Relaxed crystal structures

Sr6HoSc(BO3)6 (R-3), relaxed in r2SCAN:
{"group": "R-3", "cell": {"a": 12.237, "c": 9.257}, "sites": [["Sr", "18f", 0.0425, 0.4698, 0.3092], ["Ho", "3a", 0, 0, 0], ["Sc", "3b", 0, 0, 0.5], ["B", "18f", 0.0574, 0.1965, 0.2379], ["O", "18f", 0.0028, 0.2629, 0.1894], ["O", "18f", 0.0376, 0.8744, 0.1462], ["O", "18f", 0.0502, 0.1641, 0.3826]]}

Sr7Al6HfO18 (R-3), relaxed in r2SCAN:
{"group": "R-3", "cell": {"a": 15.142, "c": 6.774}, "sites": [["Sr", "18f", 0.2611, 0.1875, 0.9047], ["Hf", "3a", 0, 0, 0], ["Sr", "3b", 0, 0, 0.5], ["Al", "18f", 0.2081, 0.1646, 0.3627], ["O", "18f", 0.1274, 0.0807, 0.1766], ["O", "18f", 0.327, 0.2477, 0.2768], ["O", "18f", 0.2153, 0.0825, 0.5431]]}

Sr6NdAl7O18 (R-3), relaxed in r2SCAN:
{"group": "R-3", "cell": {"a": 14.93, "c": 6.631}, "sites": [["Sr", "18f", 0.2538, 0.1826, 0.8939], ["Al", "3a", 0, 0, 0], ["Nd", "3b", 0, 0, 0.5], ["Al", "18f", 0.2081, 0.1623, 0.3527], ["O", "18f", 0.1193, 0.0753, 0.1743], ["O", "18f", 0.3281, 0.2478, 0.2693], ["O", "18f", 0.212, 0.0796, 0.5405]]}

Sr7Al6HfO18 (R-3), relaxed in r2SCAN:
{"group": "R-3", "cell": {"a": 12.403, "c": 10.486}, "sites": [["Sr", "18f", 0.2316, 0.307, 0.0973], ["Hf", "3a", 0, 0, 0], ["Sr", "3b", 0, 0, 0.5], ["Al", "18f", 0.1501, 0.0142, 0.2723], ["O", "18f", 0.1502, 0.0168, 0.1065], ["O", "18f", 0.2724, 0.0311, 0.3646], ["O", "18f", 0.1265, 0.1395, 0.3203]]}

LiSr6Al6TaO18 (R-3), relaxed in r2SCAN:
{"group": "R-3", "cell": {"a": 12.454, "c": 9.875}, "sites": [["Sr", "18f", 0.2276, 0.3081, 0.1101], ["Ta", "3a", 0, 0, 0], ["Li", "3b", 0, 0, 0.5], ["Al", "18f", 0.1462, 0.0143, 0.2926], ["O", "18f", 0.1384, 0.0147, 0.1137], ["O", "18f", 0.2817, 0.033, 0.3583], ["O", "18f", 0.1246, 0.138, 0.3476]]}

LiSr6Ga6TaO18 (R-3), relaxed in r2SCAN:
{"group": "R-3", "cell": {"a": 12.571, "c": 9.973}, "sites": [["Sr", "18f", 0.2241, 0.3012, 0.1135], ["Ta", "3a", 0, 0, 0], ["Li", "3b", 0, 0, 0.5], ["Ga", "18f", 0.1516, 0.018, 0.2964], ["O", "18f", 0.1417, 0.0248, 0.1113], ["O", "18f", 0.2926, 0.0397, 0.3641], ["O", "18f", 0.1285, 0.1459, 0.3552]]}

Sr6MgAl6HfO18 (R-3), relaxed in r2SCAN:
{"group": "R-3", "cell": {"a": 12.532, "c": 10.015}, "sites": [["Sr", "18f", 0.2279, 0.312, 0.0982], ["Hf", "3a", 0, 0, 0], ["Mg", "3b", 0, 0, 0.5], ["Al", "18f", 0.1447, 0.0068, 0.2897], ["O", "18f", 0.1409, 0.0065, 0.1162], ["O", "18f", 0.2751, 0.022, 0.363], ["O", "18f", 0.122, 0.128, 0.3543]]}

LiSr6Al6SbO18 (R-3), relaxed in r2SCAN:
{"group": "R-3", "cell": {"a": 12.504, "c": 9.807}, "sites": [["Sr", "18f", 0.2272, 0.3098, 0.1081], ["Sb", "3a", 0, 0, 0], ["Li", "3b", 0, 0, 0.5], ["Al", "18f", 0.1447, 0.0129, 0.2914], ["O", "18f", 0.1391, 0.0129, 0.1108], ["O", "18f", 0.2796, 0.0304, 0.3563], ["O", "18f", 0.1246, 0.1366, 0.3473]]}
